Relaxed surfaces of Cu5Na3O6Li2F2 (P21/m)

Miller indices refer to the conventional cell with roughly a = 6.0 Å, b = 2.8 Å, c = 24.3 Å, beta = 88.4°. A slab's termination, or an adsorbate's site, needn't be the most stable one. Unless it was free, the lattice is the bulk crystal's, which may come from another functional.

A (001) slab with O added as an adsorbate (30 Cu, 12 F, 12 Li, 18 Na and 37 O atoms, net moment 12.1 μB), relaxed in r2SCAN with the first 54 atoms held:
109
Lattice="2.8565 6.0342 0 -5.7129 6.0342 0 0 0 36.0072" pbc="T T F"
F -0.714 2.023 6.203
F -3.571 5.041 6.233
F -0.714 5.041 6.233
F 2.142 5.041 6.233
F -3.571 8.057 6.203
F -0.714 8.057 6.203
Li -2.142 3.544 6.297
Li 0.714 3.544 6.297
Li -4.999 6.542 6.25
Li -2.142 6.542 6.25
Li 0.714 6.542 6.25
Li -2.142 9.578 6.297
Li -0.714 1.969 8.135
F -4.999 6.565 8.147
F -2.142 6.565 8.147
F 0.714 6.565 8.147
Li -3.571 8.003 8.135
Li -0.714 8.003 8.135
F -2.142 3.508 8.199
F 0.714 3.508 8.199
Li -3.571 5.114 8.22
Li -0.714 5.114 8.22
Li 2.142 5.114 8.22
F -2.142 9.543 8.199
Na -2.142 3.499 10.376
Na 0.714 3.499 10.376
Na -2.142 9.534 10.376
O -3.571 5.219 10.581
O -0.714 5.219 10.581
O 2.142 5.219 10.581
Cu -4.999 6.54 10.641
Cu -2.142 6.54 10.641
Cu 0.714 6.54 10.641
O -0.714 1.817 10.709
O -3.571 7.851 10.709
O -0.714 7.851 10.709
Cu -3.571 5.065 12.437
Cu -0.714 5.065 12.437
Cu 2.142 5.065 12.437
Cu -0.714 1.965 12.553
Cu -3.571 7.999 12.553
Cu -0.714 7.999 12.553
O -3.571 4.829 14.25
O -0.714 4.829 14.25
O 2.142 4.829 14.25
Cu -2.142 3.525 14.348
Cu 0.714 3.525 14.348
Cu -2.142 9.559 14.348
O -0.714 2.211 14.379
O -3.571 8.246 14.379
O -0.714 8.246 14.379
Na -4.999 6.508 14.93
Na -2.142 6.508 14.93
Na 0.714 6.508 14.93
O -4.988 6.348 17.205
O -2.131 6.349 17.206
O 0.725 6.349 17.206
Cu -3.559 5.159 17.467
Cu -0.703 5.159 17.468
Cu 2.153 5.159 17.466
Na -0.703 2.13 17.628
Na -3.561 8.164 17.622
Na -0.703 8.164 17.624
O -2.131 3.976 17.72
O 0.725 3.976 17.721
O -2.132 10.009 17.715
O -0.698 1.967 19.998
O -3.555 8.001 19.991
O -0.698 8.002 19.995
Na -2.124 3.813 20.09
Na 0.731 3.815 20.09
Na -2.127 9.849 20.077
Cu -2.126 6.818 20.248
Cu -4.983 6.818 20.252
Cu 0.73 6.819 20.256
O -3.554 5.628 20.508
O -0.699 5.631 20.526
O 2.159 5.63 20.526
Na -3.527 5.509 22.783
Na -0.677 5.518 22.813
Na 2.174 5.514 22.814
Cu -0.675 2.469 23.377
O -2.106 3.786 23.387
O 0.747 3.786 23.401
O -4.946 7.199 23.418
Cu -3.529 8.522 23.39
Cu -0.682 8.514 23.402
O -2.103 9.838 23.43
O -2.111 7.209 23.463
O 0.749 7.206 23.465
Cu -2.121 3.983 25.218
Cu 0.71 3.972 25.234
Cu -4.885 6.972 25.231
Cu -2.093 10.131 25.248
Cu -2.173 6.943 25.269
Cu 0.711 7.016 25.28
O 0.376 1.002 27.029
O -2.134 4.123 27.059
O 0.69 4.137 27.075
Cu -0.724 5.468 27.073
Cu 2.064 5.497 27.068
O -2.129 6.796 27.097
O 0.655 6.818 27.11
O -2.141 10.294 27.087
Cu -3.472 5.438 27.447
Na -0.757 8.516 27.436
Na -3.535 8.569 27.541
Na -0.791 2.575 27.917
O -4.567 6.75 28.282

A (001) slab with O added as an adsorbate (30 Cu, 12 F, 12 Li, 18 Na and 37 O atoms, net moment 12.3 μB), relaxed in r2SCAN with the first 54 atoms held:
109
Lattice="2.8565 6.0342 0 -5.7129 6.0342 0 0 0 36.0072" pbc="T T F"
F -0.714 2.023 6.203
F -3.571 5.041 6.233
F -0.714 5.041 6.233
F 2.142 5.041 6.233
F -3.571 8.057 6.203
F -0.714 8.057 6.203
Li -2.142 3.544 6.297
Li 0.714 3.544 6.297
Li -4.999 6.542 6.25
Li -2.142 6.542 6.25
Li 0.714 6.542 6.25
Li -2.142 9.578 6.297
Li -0.714 1.969 8.135
F -4.999 6.565 8.147
F -2.142 6.565 8.147
F 0.714 6.565 8.147
Li -3.571 8.003 8.135
Li -0.714 8.003 8.135
F -2.142 3.508 8.199
F 0.714 3.508 8.199
Li -3.571 5.114 8.22
Li -0.714 5.114 8.22
Li 2.142 5.114 8.22
F -2.142 9.543 8.199
Na -2.142 3.499 10.376
Na 0.714 3.499 10.376
Na -2.142 9.534 10.376
O -3.571 5.219 10.581
O -0.714 5.219 10.581
O 2.142 5.219 10.581
Cu -4.999 6.54 10.641
Cu -2.142 6.54 10.641
Cu 0.714 6.54 10.641
O -0.714 1.817 10.709
O -3.571 7.851 10.709
O -0.714 7.851 10.709
Cu -3.571 5.065 12.437
Cu -0.714 5.065 12.437
Cu 2.142 5.065 12.437
Cu -0.714 1.965 12.553
Cu -3.571 7.999 12.553
Cu -0.714 7.999 12.553
O -3.571 4.829 14.25
O -0.714 4.829 14.25
O 2.142 4.829 14.25
Cu -2.142 3.525 14.348
Cu 0.714 3.525 14.348
Cu -2.142 9.559 14.348
O -0.714 2.211 14.379
O -3.571 8.246 14.379
O -0.714 8.246 14.379
Na -4.999 6.508 14.93
Na -2.142 6.508 14.93
Na 0.714 6.508 14.93
O -5.007 6.395 17.208
O -2.146 6.395 17.209
O 0.71 6.395 17.214
Cu -3.576 5.206 17.466
Cu -0.718 5.207 17.481
Cu 2.136 5.208 17.478
Na -0.716 2.187 17.608
Na -3.58 8.218 17.605
Na -0.72 8.218 17.587
O -2.147 4.022 17.71
O 0.711 4.027 17.739
O -2.149 10.056 17.704
O -0.72 2.016 19.974
O -3.577 8.051 19.974
O -0.728 8.051 19.962
Na -2.151 3.853 20.078
Na -2.152 9.893 20.062
Na 0.706 3.849 20.164
Cu -5.004 6.867 20.209
Cu -2.153 6.867 20.204
Cu 0.704 6.865 20.198
O -0.731 5.679 20.449
O -3.577 5.677 20.469
O 2.14 5.679 20.452
Na 2.137 5.542 22.726
Na -0.739 5.56 22.72
Na -3.585 5.531 22.755
O 0.699 3.781 23.067
Cu -0.734 2.472 23.22
Cu -3.581 8.519 23.245
O -2.159 3.792 23.26
Cu -0.729 8.522 23.33
O -2.163 9.841 23.316
O -5.012 7.217 23.363
O -2.157 7.224 23.416
O 0.706 7.21 23.442
Cu 0.633 4.009 24.897
Cu -2.146 4.004 25.094
Cu -2.173 10.079 25.147
Cu -5.015 7.033 25.185
Cu -2.131 7.033 25.229
Cu 0.767 6.964 25.255
O 0.49 4.1 26.659
O -2.125 4.226 26.928
Cu -3.563 5.544 26.993
Cu -0.699 5.473 26.972
O -4.97 6.872 27.006
O -2.079 10.237 26.974
O 0.7 6.738 27.083
O -2.075 6.806 27.055
Na -0.702 8.533 27.532
Na -0.716 2.483 27.594
Cu 2.277 5.513 27.559
Na -3.615 8.656 27.607
O 1.518 4.481 28.858

A (001) slab with O added as an adsorbate (30 Cu, 12 F, 12 Li, 18 Na and 37 O atoms, net moment 12.1 μB), relaxed in r2SCAN with the first 54 atoms held:
109
Lattice="2.8565 6.0342 0 -5.7129 6.0342 0 0 0 36.0072" pbc="T T F"
F -0.714 2.023 6.203
F -3.571 5.041 6.233
F -0.714 5.041 6.233
F 2.142 5.041 6.233
F -3.571 8.057 6.203
F -0.714 8.057 6.203
Li -2.142 3.544 6.297
Li 0.714 3.544 6.297
Li -4.999 6.542 6.25
Li -2.142 6.542 6.25
Li 0.714 6.542 6.25
Li -2.142 9.578 6.297
Li -0.714 1.969 8.135
F -4.999 6.565 8.147
F -2.142 6.565 8.147
F 0.714 6.565 8.147
Li -3.571 8.003 8.135
Li -0.714 8.003 8.135
F -2.142 3.508 8.199
F 0.714 3.508 8.199
Li -3.571 5.114 8.22
Li -0.714 5.114 8.22
Li 2.142 5.114 8.22
F -2.142 9.543 8.199
Na -2.142 3.499 10.376
Na 0.714 3.499 10.376
Na -2.142 9.534 10.376
O -3.571 5.219 10.581
O -0.714 5.219 10.581
O 2.142 5.219 10.581
Cu -4.999 6.54 10.641
Cu -2.142 6.54 10.641
Cu 0.714 6.54 10.641
O -0.714 1.817 10.709
O -3.571 7.851 10.709
O -0.714 7.851 10.709
Cu -3.571 5.065 12.437
Cu -0.714 5.065 12.437
Cu 2.142 5.065 12.437
Cu -0.714 1.965 12.553
Cu -3.571 7.999 12.553
Cu -0.714 7.999 12.553
O -3.571 4.829 14.25
O -0.714 4.829 14.25
O 2.142 4.829 14.25
Cu -2.142 3.525 14.348
Cu 0.714 3.525 14.348
Cu -2.142 9.559 14.348
O -0.714 2.211 14.379
O -3.571 8.246 14.379
O -0.714 8.246 14.379
Na -4.999 6.508 14.93
Na -2.142 6.508 14.93
Na 0.714 6.508 14.93
O -4.994 6.391 17.209
O -2.138 6.391 17.209
O 0.719 6.391 17.208
Cu -3.566 5.202 17.47
Cu -0.71 5.202 17.471
Cu 2.147 5.202 17.47
Na -0.71 2.177 17.608
Na -3.566 8.211 17.608
Na -0.71 8.211 17.607
O -2.138 4.018 17.715
O 0.719 4.018 17.714
O -2.138 10.052 17.714
O -0.708 2.018 19.983
O -3.565 8.052 19.983
O -0.708 8.051 19.98
Na -2.137 3.858 20.09
Na 0.721 3.859 20.088
Na -2.136 9.893 20.087
Cu -4.993 6.867 20.222
Cu -2.137 6.867 20.221
Cu 0.72 6.867 20.221
O -3.566 5.678 20.478
O -0.708 5.676 20.467
O 2.149 5.678 20.478
Na -0.704 5.542 22.742
Na -3.568 5.548 22.759
Na 2.16 5.547 22.759
Cu -0.705 2.498 23.27
O -2.134 3.807 23.259
O 0.725 3.808 23.261
Cu -3.559 8.533 23.277
Cu -0.704 8.528 23.274
O -2.13 9.844 23.273
O -4.988 7.233 23.439
O -2.135 7.228 23.369
O 0.727 7.227 23.365
Cu -2.123 3.979 25.098
Cu 0.718 3.953 25.105
Cu -2.134 10.016 25.109
Cu -2.159 7.014 25.181
Cu 0.753 7.016 25.178
Cu -4.991 7.22 25.276
O -2.122 4.137 26.938
O 0.707 4.129 26.933
O -2.125 10.18 26.94
Cu -3.533 5.433 27.021
Cu 2.124 5.425 27.009
Cu -0.703 5.473 26.964
O -2.147 6.791 27.001
O 0.742 6.786 26.997
O -4.99 6.718 27.118
Na -0.702 8.474 27.4
Na -0.759 2.534 27.686
Na -3.504 8.572 27.677
O -4.985 7.222 28.524

A (001) slab with O2H added as an adsorbate (30 Cu, 12 F, 1 H, 12 Li, 18 Na and 38 O atoms, net moment 11.4 μB), relaxed in r2SCAN with the first 54 atoms held:
111
Lattice="2.8565 6.0342 0 -5.7129 6.0342 0 0 0 36.0072" pbc="T T F"
F -0.714 2.023 6.203
F -3.571 5.041 6.233
F -0.714 5.041 6.233
F 2.142 5.041 6.233
F -3.571 8.057 6.203
F -0.714 8.057 6.203
Li -2.142 3.544 6.297
Li 0.714 3.544 6.297
Li -4.999 6.542 6.25
Li -2.142 6.542 6.25
Li 0.714 6.542 6.25
Li -2.142 9.578 6.297
Li -0.714 1.969 8.135
F -4.999 6.565 8.147
F -2.142 6.565 8.147
F 0.714 6.565 8.147
Li -3.571 8.003 8.135
Li -0.714 8.003 8.135
F -2.142 3.508 8.199
F 0.714 3.508 8.199
Li -3.571 5.114 8.22
Li -0.714 5.114 8.22
Li 2.142 5.114 8.22
F -2.142 9.543 8.199
Na -2.142 3.499 10.376
Na 0.714 3.499 10.376
Na -2.142 9.534 10.376
O -3.571 5.219 10.581
O -0.714 5.219 10.581
O 2.142 5.219 10.581
Cu -4.999 6.54 10.641
Cu -2.142 6.54 10.641
Cu 0.714 6.54 10.641
O -0.714 1.817 10.709
O -3.571 7.851 10.709
O -0.714 7.851 10.709
Cu -3.571 5.065 12.437
Cu -0.714 5.065 12.437
Cu 2.142 5.065 12.437
Cu -0.714 1.965 12.553
Cu -3.571 7.999 12.553
Cu -0.714 7.999 12.553
O -3.571 4.829 14.25
O -0.714 4.829 14.25
O 2.142 4.829 14.25
Cu -2.142 3.525 14.348
Cu 0.714 3.525 14.348
Cu -2.142 9.559 14.348
O -0.714 2.211 14.379
O -3.571 8.246 14.379
O -0.714 8.246 14.379
Na -4.999 6.508 14.93
Na -2.142 6.508 14.93
Na 0.714 6.508 14.93
O -4.99 6.387 17.21
O -2.135 6.387 17.209
O 0.722 6.387 17.209
Cu -3.563 5.199 17.475
Cu -0.706 5.198 17.472
Cu 2.151 5.198 17.475
Na -0.706 2.172 17.613
Na -3.562 8.207 17.616
Na -0.706 8.206 17.617
O -2.134 4.015 17.72
O 0.722 4.014 17.719
O -2.134 10.05 17.727
O -0.705 2.011 19.987
O -3.56 8.045 19.988
O -0.702 8.045 19.99
Na -2.132 3.855 20.09
Na 0.725 3.854 20.087
Na -2.133 9.887 20.108
Cu -4.989 6.861 20.233
Cu -2.131 6.862 20.236
Cu 0.724 6.862 20.236
O -3.56 5.673 20.489
O -0.702 5.673 20.497
O 2.151 5.674 20.496
Na -3.555 5.548 22.769
Na -0.696 5.541 22.782
Na 2.153 5.553 22.78
Cu -0.699 2.502 23.333
O -2.129 3.81 23.32
O 0.73 3.813 23.337
Cu -3.558 8.536 23.299
Cu -0.698 8.534 23.297
O -2.128 9.842 23.272
O -4.982 7.236 23.421
O -2.127 7.238 23.383
O 0.727 7.235 23.43
Cu -2.128 10.04 25.106
Cu -2.14 3.986 25.157
Cu 0.743 3.991 25.174
Cu -2.128 7.039 25.2
Cu -4.967 7.057 25.24
Cu 0.712 7.053 25.25
O -2.128 10.247 26.914
O -2.136 4.183 26.982
O 0.738 4.191 27.004
Cu -3.557 5.501 27.03
Cu -0.701 5.502 27.038
Cu 2.16 5.512 27.038
O -2.13 6.797 27.004
O -4.971 6.829 27.062
O 0.72 6.825 27.074
Na -0.701 2.501 27.55
Na -3.484 8.543 27.817
Na -0.764 8.543 27.856
O -2.175 8.549 29.701
O -1.346 9.699 29.875
H -1.257 9.743 30.835

A (001) slab (30 Cu, 12 F, 12 Li, 18 Na and 36 O atoms, net moment 12.1 μB), relaxed in r2SCAN with the first 54 atoms held:
108
Lattice="2.8565 6.0342 0 -5.7129 6.0342 0 0 0 36.0072" pbc="T T F"
F -0.714 2.023 6.203
F -3.571 5.041 6.233
F -0.714 5.041 6.233
F 2.142 5.041 6.233
F -3.571 8.057 6.203
F -0.714 8.057 6.203
Li -2.142 3.544 6.297
Li 0.714 3.544 6.297
Li -4.999 6.542 6.25
Li -2.142 6.542 6.25
Li 0.714 6.542 6.25
Li -2.142 9.578 6.297
Li -0.714 1.969 8.135
F -4.999 6.565 8.147
F -2.142 6.565 8.147
F 0.714 6.565 8.147
Li -3.571 8.003 8.135
Li -0.714 8.003 8.135
F -2.142 3.508 8.199
F 0.714 3.508 8.199
Li -3.571 5.114 8.22
Li -0.714 5.114 8.22
Li 2.142 5.114 8.22
F -2.142 9.543 8.199
Na -2.142 3.499 10.376
Na 0.714 3.499 10.376
Na -2.142 9.534 10.376
O -3.571 5.219 10.581
O -0.714 5.219 10.581
O 2.142 5.219 10.581
Cu -4.999 6.54 10.641
Cu -2.142 6.54 10.641
Cu 0.714 6.54 10.641
O -0.714 1.817 10.709
O -3.571 7.851 10.709
O -0.714 7.851 10.709
Cu -3.571 5.065 12.437
Cu -0.714 5.065 12.437
Cu 2.142 5.065 12.437
Cu -0.714 1.965 12.553
Cu -3.571 7.999 12.553
Cu -0.714 7.999 12.553
O -3.571 4.829 14.25
O -0.714 4.829 14.25
O 2.142 4.829 14.25
Cu -2.142 3.525 14.348
Cu 0.714 3.525 14.348
Cu -2.142 9.559 14.348
O -0.714 2.211 14.379
O -3.571 8.246 14.379
O -0.714 8.246 14.379
Na -4.999 6.508 14.93
Na -2.142 6.508 14.93
Na 0.714 6.508 14.93
O -4.978 6.389 17.213
O -2.122 6.389 17.213
O 0.735 6.389 17.213
Cu -3.55 5.202 17.483
Cu -0.694 5.202 17.483
Cu 2.163 5.202 17.483
Na -0.694 2.173 17.636
Na -3.55 8.207 17.636
Na -0.694 8.206 17.635
O -2.122 4.021 17.741
O 0.735 4.02 17.741
O -2.122 10.054 17.741
O -0.689 2.015 20.01
O -3.544 8.05 20.011
O -0.687 8.049 20.01
Na -2.116 3.865 20.109
Na 0.74 3.864 20.11
Na -2.116 9.9 20.109
Cu -4.973 6.868 20.273
Cu -2.116 6.868 20.273
Cu 0.74 6.868 20.273
O -3.544 5.682 20.55
O -0.688 5.682 20.55
O 2.167 5.682 20.55
Na -3.531 5.575 22.837
Na -0.675 5.575 22.837
Na 2.181 5.575 22.837
Cu -0.675 2.534 23.434
O -2.103 3.847 23.434
O 0.753 3.847 23.435
Cu -3.531 8.568 23.433
Cu -0.675 8.568 23.433
O -2.103 9.881 23.434
O -4.959 7.262 23.508
O -2.103 7.263 23.507
O 0.753 7.262 23.508
Cu -2.102 4.064 25.263
Cu 0.753 4.064 25.264
Cu -4.96 7.037 25.322
Cu -2.103 7.035 25.32
Cu 0.755 7.037 25.321
Cu -2.103 10.1 25.263
O -2.101 4.218 27.108
O 0.753 4.217 27.109
Cu -3.531 5.54 27.149
Cu -0.673 5.539 27.15
Cu 2.182 5.54 27.15
O -2.103 10.253 27.108
O -4.96 6.863 27.163
O -2.102 6.862 27.161
O 0.755 6.863 27.162
Na -3.531 8.564 27.548
Na -0.674 8.564 27.546
Na -0.674 2.53 27.562
